Relaxed structures from a DFT study of an O vacancy near the interface of amorphous Al2O3 on β-Ga2O3(-201)

They can include metastable forms and reference structures, such as a clean host or a free molecule. Learned potentials proposed many of the starting structures, and made any amorphous part.

A reaction's end (Al48Ga60HO161, charge +1), relaxed in r2SCAN:
270
Lattice="10.5862 0 0 0.3246 10.5813 0 0 0 25.3893" pbc="T T T"
Al 0.461 9.929 0.034
Ga 5.982 8.701 0.142
Ga 3.678 6.693 0.231
Ga 7.809 0.203 0.305
Ga 9.95 2.301 0.388
Ga 1.71 4.285 0.427
O 5.442 6.987 0.817
O 3.385 4.892 0.854
O 7.608 9.157 1.024
O 9.557 0.53 1.126
O 6.721 1.611 1.096
O 1.029 2.713 1.1
O 0.387 5.527 1.069
O 4.758 9.992 1.091
O 6.12 4.137 1.22
O 8.377 6.155 1.165
O 3.88 1.92 1.275
O 2.59 7.721 1.284
O 10.477 8.534 1.308
O 1.826 10.456 1.315
O 8.804 3.416 1.377
Ga 6.436 5.949 2.078
Ga 4.306 3.832 2.174
Ga 8.684 8.08 2.173
Ga 3.183 9.294 2.181
Ga 2.074 1.633 2.262
Ga 1.026 7.216 2.26
Ga 4.994 0.823 2.467
Ga 7.293 2.931 2.485
Ga 9.38 4.995 2.491
Ga 10.828 10.15 2.625
O 2.765 3.234 3.208
O 4.93 5.361 3.195
O 7.122 7.421 3.154
O 3.283 0.398 3.322
O 5.522 2.539 3.321
O 9.89 6.756 3.258
O 7.663 4.668 3.356
O 2.068 6.056 3.426
O 4.283 8.224 3.411
O 1.476 8.864 3.409
O 9.249 9.491 3.44
O 0.606 1.115 3.47
O 6.457 10.298 3.463
O 8.331 1.786 3.576
O 10.519 3.951 3.555
Ga 3.762 6.548 3.996
Ga 5.977 8.584 4.024
Ga 1.646 4.394 4.093
Ga 7.786 0.134 4.16
Ga 10.002 2.297 4.169
Ga 9.75 6.908 5.144
Ga 3.181 0.539 5.194
Ga 5.378 2.67 5.204
Ga 7.556 4.793 5.222
Ga 1.369 8.979 5.26
O 4.899 0.971 5.694
O 7.081 3.096 5.733
O 9.269 5.224 5.714
O 0.852 7.295 5.735
O 3.063 9.44 5.75
O 4.218 3.863 5.935
O 1.485 4.512 5.946
O 6.402 5.99 5.94
O 3.657 6.634 5.884
O 8.599 8.085 5.939
O 5.86 8.74 5.894
O 7.679 0.283 5.992
O 2.046 1.744 5.964
O 9.863 2.414 6.004
O 10.781 10.197 5.973
Ga 0.494 1.157 7.002
Ga 8.1 2.05 7.025
Ga 2.674 3.276 6.986
Ga 10.283 4.167 7.002
Ga 4.85 5.402 6.951
Ga 1.891 6.257 6.977
Ga 7.049 7.513 6.963
Ga 4.09 8.372 6.962
Ga 9.227 9.611 6.992
Ga 6.252 10.504 6.981
O 9.31 0.795 8.006
O 6.537 1.468 7.996
O 0.912 2.919 8
O 8.722 3.597 8.009
O 3.104 5.038 7.989
O 0.341 5.683 8.007
O 5.278 7.146 7.976
O 2.521 7.799 7.966
O 7.456 9.249 7.989
O 4.708 9.917 7.972
O 1.542 0.077 8.21
O 3.724 2.202 8.196
O 5.893 4.335 8.201
O 8.085 6.44 8.204
O 10.27 8.539 8.209
Ga 3.234 0.524 8.772
Ga 5.399 2.665 8.796
Ga 7.571 4.783 8.812
Ga 9.771 6.87 8.801
Ga 1.376 8.98 8.783
Ga 9.197 0.916 9.87
Ga 0.79 3.05 9.866
Ga 2.982 5.158 9.866
Ga 5.174 7.26 9.851
Ga 7.349 9.37 9.86
O 0.312 1.358 10.405
O 2.497 3.47 10.4
O 4.678 5.589 10.428
O 6.868 7.687 10.418
O 9.043 9.809 10.411
O 5.859 0 10.6
O 3.12 0.646 10.626
O 8.036 2.121 10.625
O 10.213 4.247 10.625
O 4.003 8.449 10.607
O 1.254 9.098 10.636
O 5.294 2.78 10.654
O 7.471 4.901 10.673
O 1.824 6.347 10.654
O 9.666 6.997 10.662
Ga 1.353 0.283 11.635
Ga 6.482 1.532 11.642
Ga 4.642 9.988 11.621
Ga 3.532 2.415 11.667
Ga 8.667 3.662 11.657
Ga 5.699 4.534 11.712
Ga 0.26 5.769 11.683
Ga 7.89 6.635 11.715
Ga 2.457 7.876 11.658
Ga 10.084 8.739 11.67
O 1.986 1.812 12.641
O 10.706 10.288 12.631
O 4.734 1.171 12.709
O 6.93 3.297 12.733
O 4.129 3.96 12.666
O 6.325 6.069 12.706
O 8.528 8.176 12.667
O 2.878 9.611 12.664
O 7.519 0.45 12.831
O 9.714 2.584 12.831
O 1.3 4.681 12.847
O 9.118 5.413 12.771
O 0.686 7.533 12.779
O 5.681 8.913 12.825
O 3.462 6.847 12.941
Ga 9.217 0.904 13.347
Ga 0.822 3.006 13.392
Ga 7.365 9.354 13.41
Ga 2.967 5.154 13.458
Ga 5.159 7.274 13.462
Al 2.797 9.722 14.435
Al 4.672 1.201 14.512
Al 6.886 3.371 14.531
Al 9.14 5.48 14.596
Al 0.567 7.627 14.593
O 4.455 10.143 14.942
O 6.301 1.748 14.999
O 1.3 0.236 15.143
O 8.544 3.858 15.079
O 0.192 5.959 15.114
O 9.089 0.973 15.186
O 0.743 2.913 15.222
O 5.666 4.519 15.207
O 2.171 8.22 15.152
O 3.53 2.3 15.348
O 2.882 5.039 15.267
O 8.016 6.665 15.315
O 5.334 7.365 15.308
O 7.267 9.481 15.252
O 9.992 8.739 15.394
Al 6.433 6.061 15.917
Al 1.866 1.707 16.001
Al 7.313 0.655 16.105
Al 4.068 3.885 16.091
Al 9.645 2.714 16.209
Al 5.567 9.041 16.159
Al 10.507 10.339 16.165
Al 1.36 5.135 16.439
Al 8.466 8.274 16.417
Al 2.349 8.288 16.954
O 5.658 0.11 17.068
O 0.115 1.359 17.124
O 7.98 2.226 17.079
O 10.477 4.159 17.188
O 8.731 10.179 17.23
O 1.51 6.761 17.346
O 6.752 8.054 17.331
O 3.956 9.031 17.261
O 2.652 4.155 17.433
O 6.928 5.224 17.388
O 1.05 9.435 17.445
O 2.62 1.026 17.541
O 5.098 3.486 17.665
O 9.308 7.166 17.706
Al 4.103 0.125 17.913
Al 6.974 3.38 18.081
Al 1.097 0.403 18.264
Al 8.204 5.917 18.358
Al 3.817 4.087 18.72
Al 0.326 7.382 18.676
Al 7.798 0.521 18.798
Al 10.209 4.077 18.915
O 8.457 4.23 18.991
Al 6.628 8.242 19.1
O 6.63 1.894 19.178
O 10.689 5.717 19.567
O 2.115 7.866 19.634
O 4.375 0.417 19.671
O 4.198 5.523 19.674
O 7.466 6.768 19.727
O 4.931 8.31 19.716
O 7.548 9.604 19.695
O 1.179 0.149 19.938
O 9.141 0.651 19.893
O 0.457 2.849 19.869
O 10.312 8.55 19.91
O 3.504 2.918 20.016
Al 3.623 7.139 20.113
Al 5.224 2.03 20.281
Al 1.945 3.045 20.817
Al 1.25 9.069 20.822
Al 9.058 9.553 20.825
Al 4.417 9.681 20.792
Al 10.542 1.246 20.865
O 5.843 3.68 21.018
Al 5.047 5.268 21.349
Al 0.316 5.782 21.313
Al 7.983 6.447 21.392
O 1.667 4.632 21.67
O 4.106 6.836 21.806
O 2.917 9.4 21.765
O 9.224 5.175 21.868
O 8.649 7.983 21.915
O 10.639 10.189 21.894
O 5.401 1.432 21.989
O 1.565 1.802 21.955
O 0.896 7.281 22.013
O 6.424 6.191 22.126
O 5.544 9.287 22.093
O 9.473 2.143 22.266
O 8.167 10.488 22.321
Al 6.179 0.028 22.734
Al 5.571 3.079 22.767
O 4.293 4.396 22.772
Al 5.483 7.617 22.837
Al 8.882 3.67 22.919
Al 9.349 0.521 23.146
Al 2.651 4.753 23.164
O 7.194 3.515 23.617
Al 3.087 9.386 23.55
Al 1.739 1.718 23.677
Al 0.963 7.343 23.743
Al 8.625 8.253 23.662
O 6.912 7.975 24.006
O 3.029 0.503 24.11
O 2.056 3.405 24.154
O 2.183 6.108 24.235
O 9.848 6.993 24.242
O 4.261 8.147 24.198
O 1.512 8.932 24.264
O 0.221 1.037 24.36
O 5.093 2.459 24.419
O 9.745 4.07 24.437
O 9.441 9.689 24.382
O 6.237 10.554 24.503
H 8.322 1.462 24.572
Al 4.443 0.948 25.166
Al 6.514 3.037 25.261
Al 9.56 5.618 25.311

A reaction's end (Al48Ga60HO161, charge +1), relaxed in r2SCAN:
270
Lattice="10.5862 0 0 0.3246 10.5813 0 0 0 25.3893" pbc="T T T"
Al 0.479 9.908 0.062
Ga 3.672 6.694 0.237
Ga 6.015 8.743 0.151
Ga 7.843 0.356 0.278
Ga 9.75 2.237 0.39
Ga 1.652 4.231 0.475
O 3.341 4.884 0.828
O 5.439 7.014 0.807
O 7.648 9.241 0.981
O 0.907 2.662 1.057
O 0.391 5.538 1.101
O 4.761 9.999 1.099
O 9.624 0.443 1.188
O 6.591 1.592 1.219
O 6.094 4.15 1.228
O 8.365 6.214 1.186
O 3.82 1.931 1.261
O 2.6 7.717 1.302
O 10.487 8.491 1.31
O 1.861 10.442 1.317
O 8.748 3.465 1.437
Ga 6.411 5.977 2.083
Ga 2.038 1.627 2.228
Ga 4.274 3.848 2.163
Ga 8.669 8.122 2.153
Ga 3.204 9.303 2.182
Ga 1.024 7.208 2.271
Ga 5.012 0.858 2.452
Ga 7.241 2.971 2.542
Ga 9.344 5.013 2.527
Ga 10.835 10.138 2.664
O 7.1 7.464 3.135
O 2.704 3.259 3.157
O 4.894 5.388 3.176
O 3.292 0.416 3.319
O 9.877 6.755 3.28
O 5.47 2.584 3.357
O 7.62 4.709 3.392
O 4.27 8.241 3.436
O 1.474 8.86 3.425
O 0.615 1.113 3.497
O 2.051 6.069 3.456
O 9.245 9.478 3.468
O 6.441 10.32 3.493
O 8.313 1.798 3.586
O 10.493 3.96 3.578
Ga 3.745 6.565 4.008
Ga 5.966 8.607 4.035
Ga 1.621 4.402 4.1
Ga 7.781 0.137 4.16
Ga 9.994 2.296 4.166
Ga 9.742 6.914 5.149
Ga 3.177 0.545 5.179
Ga 5.364 2.675 5.231
Ga 7.547 4.8 5.253
Ga 1.37 8.976 5.272
O 4.885 0.979 5.724
O 9.259 5.232 5.741
O 7.072 3.1 5.753
O 0.84 7.301 5.761
O 3.057 9.454 5.768
O 3.647 6.643 5.899
O 5.852 8.746 5.911
O 7.677 0.285 6
O 2.048 1.745 5.973
O 9.859 2.413 6.009
O 4.205 3.875 5.95
O 1.477 4.514 5.957
O 6.388 5.998 5.957
O 8.592 8.083 5.957
O 10.78 10.194 5.985
Ga 0.494 1.157 6.997
Ga 8.1 2.046 7.027
Ga 2.667 3.276 6.991
Ga 10.28 4.166 7.007
Ga 4.838 5.41 6.963
Ga 1.885 6.259 6.987
Ga 7.042 7.517 6.973
Ga 4.085 8.378 6.971
Ga 9.223 9.611 6.993
Ga 6.247 10.505 6.987
O 9.31 0.793 8.013
O 6.538 1.465 8.01
O 0.91 2.917 8.007
O 8.721 3.591 8.021
O 3.099 5.041 8.001
O 0.34 5.678 8.023
O 5.272 7.147 7.989
O 2.517 7.801 7.979
O 7.453 9.249 7.999
O 4.709 9.914 7.992
O 1.533 0.084 8.223
O 3.717 2.21 8.212
O 5.887 4.338 8.212
O 8.075 6.441 8.22
O 10.26 8.543 8.225
Ga 3.23 0.527 8.77
Ga 5.397 2.664 8.797
Ga 7.569 4.78 8.813
Ga 9.767 6.868 8.801
Ga 1.369 8.983 8.783
Ga 9.201 0.908 9.87
Ga 0.794 3.042 9.866
Ga 2.986 5.149 9.87
Ga 5.178 7.252 9.856
Ga 7.354 9.361 9.862
O 0.311 1.355 10.422
O 2.496 3.465 10.415
O 4.679 5.584 10.443
O 6.869 7.682 10.434
O 9.043 9.806 10.427
O 3.124 0.64 10.63
O 8.044 2.111 10.635
O 10.219 4.236 10.636
O 4.007 8.439 10.613
O 1.256 9.091 10.641
O 6.191 10.57 10.61
O 5.299 2.773 10.659
O 7.474 4.892 10.679
O 1.829 6.336 10.66
O 9.667 6.985 10.667
Ga 1.359 0.273 11.635
Ga 6.487 1.523 11.639
Ga 4.646 9.978 11.615
Ga 3.538 2.405 11.667
Ga 8.673 3.653 11.658
Ga 5.705 4.523 11.712
Ga 0.266 5.758 11.682
Ga 7.898 6.621 11.717
Ga 2.462 7.865 11.653
Ga 10.091 8.728 11.669
O 10.714 10.275 12.64
O 4.744 1.162 12.71
O 1.995 1.798 12.652
O 6.936 3.286 12.738
O 4.138 3.946 12.675
O 6.334 6.054 12.716
O 8.538 8.161 12.672
O 2.887 9.6 12.663
O 7.521 0.446 12.841
O 9.716 2.581 12.845
O 9.122 5.395 12.782
O 0.692 7.516 12.776
O 5.681 8.905 12.83
O 1.306 4.675 12.856
O 3.467 6.836 12.943
Ga 9.223 0.896 13.338
Ga 0.829 2.996 13.387
Ga 7.369 9.343 13.392
Ga 2.976 5.141 13.456
Ga 5.165 7.26 13.455
Al 2.813 9.703 14.428
Al 4.688 1.19 14.506
Al 6.893 3.357 14.529
Al 9.148 5.453 14.603
Al 0.579 7.6 14.582
O 4.469 10.134 14.948
O 6.314 1.736 15.014
O 1.314 0.211 15.142
O 8.545 3.831 15.109
O 0.199 5.935 15.118
O 2.189 8.193 15.135
O 9.101 0.967 15.185
O 0.757 2.894 15.222
O 5.675 4.502 15.213
O 7.277 9.466 15.238
O 3.547 2.291 15.336
O 2.893 5.024 15.269
O 8.027 6.642 15.319
O 5.343 7.349 15.305
O 10.005 8.715 15.376
Al 6.44 6.045 15.915
Al 1.891 1.691 15.976
Al 7.332 0.619 16.085
Al 4.079 3.871 16.09
Al 5.583 9.023 16.146
Al 10.512 10.31 16.148
Al 9.665 2.679 16.213
Al 1.37 5.106 16.431
Al 8.482 8.255 16.401
Al 2.38 8.242 16.927
O 5.692 0.086 17.077
O 0.142 1.317 17.121
O 8.002 2.163 17.138
O 10.488 4.127 17.191
O 8.764 10.147 17.204
O 1.532 6.729 17.339
O 6.773 8.045 17.317
O 3.972 9.01 17.252
O 2.658 4.126 17.431
O 6.928 5.215 17.395
O 1.067 9.374 17.424
O 2.661 1.001 17.507
O 5.104 3.467 17.67
O 9.325 7.151 17.696
Al 4.136 0.105 17.912
Al 6.978 3.377 18.092
Al 1.161 0.336 18.198
Al 8.204 5.923 18.357
Al 7.822 0.575 18.741
Al 3.82 4.073 18.721
Al 0.343 7.381 18.652
Al 10.212 4.074 18.913
O 8.463 4.236 18.995
Al 6.648 8.283 19.077
O 6.637 1.912 19.204
O 10.703 5.711 19.564
O 2.129 7.826 19.631
O 4.387 0.425 19.668
O 4.214 5.512 19.664
O 7.477 6.81 19.71
O 4.948 8.329 19.688
O 7.575 9.649 19.663
O 9.175 0.684 19.846
O 1.271 0.079 19.875
O 0.464 2.826 19.861
O 10.325 8.552 19.902
O 3.484 2.922 20.036
Al 3.66 7.137 20.086
Al 5.229 2.036 20.299
Al 0.075 1.128 20.697
Al 1.932 3.089 20.829
Al 1.278 8.99 20.834
Al 9.062 9.591 20.802
Al 4.444 9.684 20.793
O 5.832 3.681 21.042
Al 0.305 5.832 21.307
Al 5.045 5.272 21.36
Al 7.967 6.534 21.379
O 1.621 4.652 21.696
O 4.128 6.853 21.78
O 2.936 9.405 21.762
O 10.652 10.249 21.835
O 9.195 5.265 21.853
O 8.632 8.066 21.917
O 5.366 1.438 22.002
O 1.448 1.855 21.977
O 0.893 7.339 22.002
O 6.432 6.201 22.123
O 5.601 9.287 22.061
O 7.869 0.044 22.299
O 9.479 2.326 22.389
H 10.43 2.54 22.498
Al 6.192 0.051 22.74
Al 5.525 3.083 22.8
O 4.251 4.398 22.765
Al 5.494 7.632 22.845
Al 8.744 3.9 23.008
Al 9.387 0.471 23.188
Al 2.62 4.755 23.2
O 7.12 3.585 23.632
Al 3.107 9.38 23.556
Al 1.757 1.69 23.721
Al 0.973 7.367 23.747
Al 8.634 8.249 23.688
O 6.925 7.973 24.009
O 3.046 0.504 24.09
O 2.02 3.393 24.158
O 2.178 6.135 24.215
O 9.864 7.017 24.231
O 4.269 8.142 24.175
O 0.246 0.967 24.303
O 1.545 8.933 24.273
O 9.513 9.647 24.334
O 5.1 2.45 24.445
O 9.694 4.225 24.43
O 6.164 10.532 24.476
Al 4.436 0.94 25.185
Al 6.534 3.002 25.305
Al 9.572 5.703 25.364

A reaction's end (Al48Ga60HO161, charge +1), relaxed in HSE06:
270
Lattice="10.5862 0 0 0.3246 10.5813 0 0 0 25.3893" pbc="T T T"
Al 0.461 9.933 0.031
Ga 5.98 8.709 0.13
Ga 3.671 6.7 0.228
Ga 7.814 0.208 0.307
Ga 9.951 2.307 0.393
Ga 1.706 4.292 0.419
O 3.38 4.897 0.846
O 5.439 6.995 0.802
O 7.608 9.162 1.01
O 9.557 0.536 1.118
O 6.725 1.618 1.087
O 1.033 2.717 1.089
O 0.385 5.529 1.061
O 4.754 9.997 1.092
O 6.119 4.137 1.215
O 8.379 6.156 1.167
O 3.881 1.92 1.274
O 2.589 7.723 1.29
O 10.475 8.541 1.313
O 1.821 10.458 1.319
O 8.811 3.419 1.385
Ga 6.43 5.959 2.066
Ga 4.302 3.84 2.167
Ga 8.68 8.09 2.17
Ga 3.181 9.3 2.176
Ga 2.068 1.641 2.261
Ga 1.022 7.225 2.264
Ga 4.983 0.829 2.468
Ga 7.29 2.939 2.478
Ga 9.374 5 2.49
Ga 10.826 10.154 2.62
O 7.112 7.433 3.137
O 2.758 3.246 3.196
O 4.923 5.374 3.176
O 3.275 0.406 3.323
O 5.518 2.543 3.318
O 9.886 6.761 3.259
O 7.659 4.672 3.356
O 2.066 6.062 3.428
O 4.279 8.23 3.412
O 1.467 8.871 3.412
O 9.239 9.507 3.427
O 0.593 1.127 3.458
O 6.451 10.305 3.461
O 8.323 1.796 3.578
O 10.515 3.958 3.556
Ga 3.759 6.555 3.993
Ga 5.973 8.591 4.018
Ga 1.641 4.401 4.09
Ga 7.78 0.144 4.158
Ga 9.994 2.306 4.166
Ga 9.754 6.904 5.146
Ga 3.183 0.536 5.198
Ga 5.38 2.667 5.203
Ga 7.559 4.79 5.221
Ga 1.371 8.977 5.262
O 4.9 0.97 5.689
O 7.081 3.096 5.731
O 9.27 5.222 5.711
O 0.855 7.293 5.732
O 3.064 9.438 5.746
O 4.226 3.856 5.947
O 1.491 4.508 5.944
O 3.662 6.63 5.882
O 8.607 8.078 5.949
O 5.865 8.736 5.89
O 7.681 0.279 5.99
O 2.051 1.735 5.975
O 9.866 2.412 6.003
O 6.409 5.981 5.953
O 10.787 10.191 5.985
Ga 0.494 1.156 7.004
Ga 8.1 2.05 7.025
Ga 2.675 3.274 6.987
Ga 10.283 4.165 7.003
Ga 4.851 5.4 6.953
Ga 1.892 6.255 6.977
Ga 7.051 7.511 6.963
Ga 4.09 8.37 6.961
Ga 9.228 9.61 6.993
Ga 6.253 10.503 6.98
O 9.307 0.798 8.008
O 6.532 1.473 7.987
O 0.91 2.921 8.001
O 8.716 3.602 8.001
O 3.102 5.041 7.992
O 0.336 5.687 7.997
O 5.276 7.148 7.978
O 2.515 7.804 7.957
O 7.454 9.251 7.99
O 4.703 9.922 7.96
O 1.542 0.076 8.215
O 3.723 2.202 8.203
O 5.893 4.334 8.208
O 8.084 6.44 8.211
O 10.27 8.539 8.215
Ga 3.233 0.524 8.773
Ga 5.397 2.665 8.797
Ga 7.569 4.784 8.812
Ga 9.771 6.871 8.802
Ga 1.375 8.98 8.784
Ga 9.202 0.909 9.873
Ga 0.795 3.043 9.868
Ga 2.988 5.15 9.87
Ga 5.179 7.253 9.854
Ga 7.354 9.362 9.862
O 0.315 1.352 10.402
O 2.5 3.464 10.399
O 4.683 5.583 10.427
O 6.871 7.682 10.417
O 9.047 9.804 10.409
O 3.127 0.635 10.628
O 8.044 2.109 10.638
O 10.222 4.235 10.638
O 4.013 8.436 10.623
O 1.262 9.088 10.638
O 6.192 10.569 10.614
O 5.3 2.77 10.656
O 7.478 4.893 10.675
O 1.835 6.335 10.671
O 9.674 6.989 10.663
Ga 1.356 0.277 11.636
Ga 6.485 1.525 11.648
Ga 4.646 9.981 11.626
Ga 3.536 2.41 11.67
Ga 8.67 3.654 11.661
Ga 5.702 4.528 11.716
Ga 0.263 5.762 11.689
Ga 7.894 6.629 11.718
Ga 2.461 7.869 11.665
Ga 10.088 8.733 11.673
O 1.984 1.811 12.632
O 10.703 10.29 12.622
O 4.734 1.169 12.716
O 6.931 3.295 12.738
O 4.126 3.961 12.658
O 6.324 6.069 12.699
O 8.525 8.177 12.658
O 2.879 9.607 12.668
O 7.521 0.445 12.84
O 9.715 2.578 12.837
O 9.121 5.412 12.776
O 0.685 7.532 12.786
O 5.683 8.91 12.835
O 1.3 4.676 12.857
O 3.466 6.841 12.954
Ga 9.218 0.9 13.35
Ga 0.822 2.999 13.393
Ga 7.366 9.351 13.414
Ga 2.967 5.147 13.461
Ga 5.163 7.27 13.465
Al 2.8 9.716 14.438
Al 4.675 1.196 14.519
Al 6.891 3.365 14.536
Al 9.147 5.476 14.599
Al 0.566 7.626 14.6
O 4.455 10.14 14.946
O 6.303 1.744 15.004
O 1.302 0.225 15.146
O 8.549 3.856 15.08
O 0.196 5.959 15.119
O 9.092 0.965 15.188
O 0.744 2.892 15.22
O 5.671 4.512 15.215
O 2.169 8.219 15.157
O 2.882 5.024 15.268
O 8.024 6.658 15.321
O 5.35 7.36 15.309
O 7.272 9.476 15.256
O 3.534 2.293 15.359
O 9.993 8.736 15.403
Al 6.443 6.054 15.917
Al 1.866 1.694 16
Al 7.318 0.652 16.109
Al 4.069 3.88 16.103
Al 9.652 2.708 16.208
Al 5.574 9.036 16.163
Al 10.508 10.336 16.168
Al 1.371 5.138 16.446
Al 8.466 8.272 16.422
Al 2.346 8.291 16.957
O 5.656 0.102 17.067
O 0.118 1.351 17.122
O 7.983 2.228 17.073
O 10.495 4.15 17.187
O 8.729 10.183 17.235
O 6.759 8.053 17.335
O 3.956 9.025 17.259
O 2.67 4.171 17.44
O 6.929 5.226 17.39
O 1.509 6.765 17.35
O 1.049 9.435 17.448
O 2.619 1.016 17.539
O 5.104 3.491 17.674
O 9.307 7.167 17.712
Al 4.103 0.116 17.908
Al 6.979 3.381 18.075
Al 1.097 0.4 18.263
Al 8.201 5.921 18.358
Al 3.827 4.095 18.73
Al 0.326 7.38 18.68
Al 7.796 0.516 18.803
Al 10.211 4.081 18.911
O 8.461 4.234 18.977
Al 6.632 8.241 19.103
O 6.633 1.896 19.173
O 10.684 5.717 19.57
O 2.121 7.871 19.635
O 4.374 0.418 19.665
O 4.198 5.529 19.686
O 7.465 6.767 19.729
O 4.934 8.313 19.716
O 7.553 9.601 19.698
O 1.172 0.156 19.936
O 9.134 0.648 19.901
O 0.45 2.853 19.87
O 10.319 8.552 19.91
O 3.499 2.921 20.016
Al 3.626 7.146 20.12
Al 5.226 2.033 20.277
Al 1.938 3.046 20.814
Al 1.254 9.077 20.813
Al 9.063 9.551 20.826
Al 4.42 9.684 20.788
Al 10.535 1.248 20.867
O 5.833 3.681 21.02
Al 0.309 5.779 21.315
Al 5.043 5.271 21.355
Al 7.981 6.445 21.394
O 1.662 4.632 21.666
O 4.11 6.841 21.809
O 2.918 9.403 21.757
O 9.217 5.17 21.869
O 8.654 7.978 21.909
O 10.639 10.19 21.891
O 5.412 1.432 21.982
O 1.554 1.807 21.953
O 0.893 7.271 22.015
O 6.421 6.195 22.125
O 5.539 9.295 22.09
O 9.464 2.14 22.27
O 8.168 10.469 22.333
Al 6.179 0.028 22.736
Al 5.564 3.078 22.763
O 4.287 4.397 22.771
Al 5.483 7.625 22.831
Al 8.873 3.666 22.925
Al 9.351 0.519 23.145
Al 2.645 4.757 23.157
Al 3.086 9.389 23.543
O 7.184 3.509 23.616
Al 8.625 8.267 23.649
Al 1.731 1.723 23.674
Al 0.959 7.345 23.74
O 6.912 7.989 23.994
O 3.021 0.507 24.106
O 2.044 3.413 24.146
O 2.183 6.112 24.231
O 9.843 6.999 24.24
O 4.259 8.153 24.191
O 1.514 8.932 24.262
O 0.217 1.042 24.36
O 5.084 2.457 24.413
O 9.727 4.074 24.441
O 9.449 9.69 24.381
O 6.223 10.556 24.5
H 8.312 1.463 24.561
Al 4.436 0.947 25.164
Al 6.503 3.032 25.256
Al 9.558 5.624 25.309
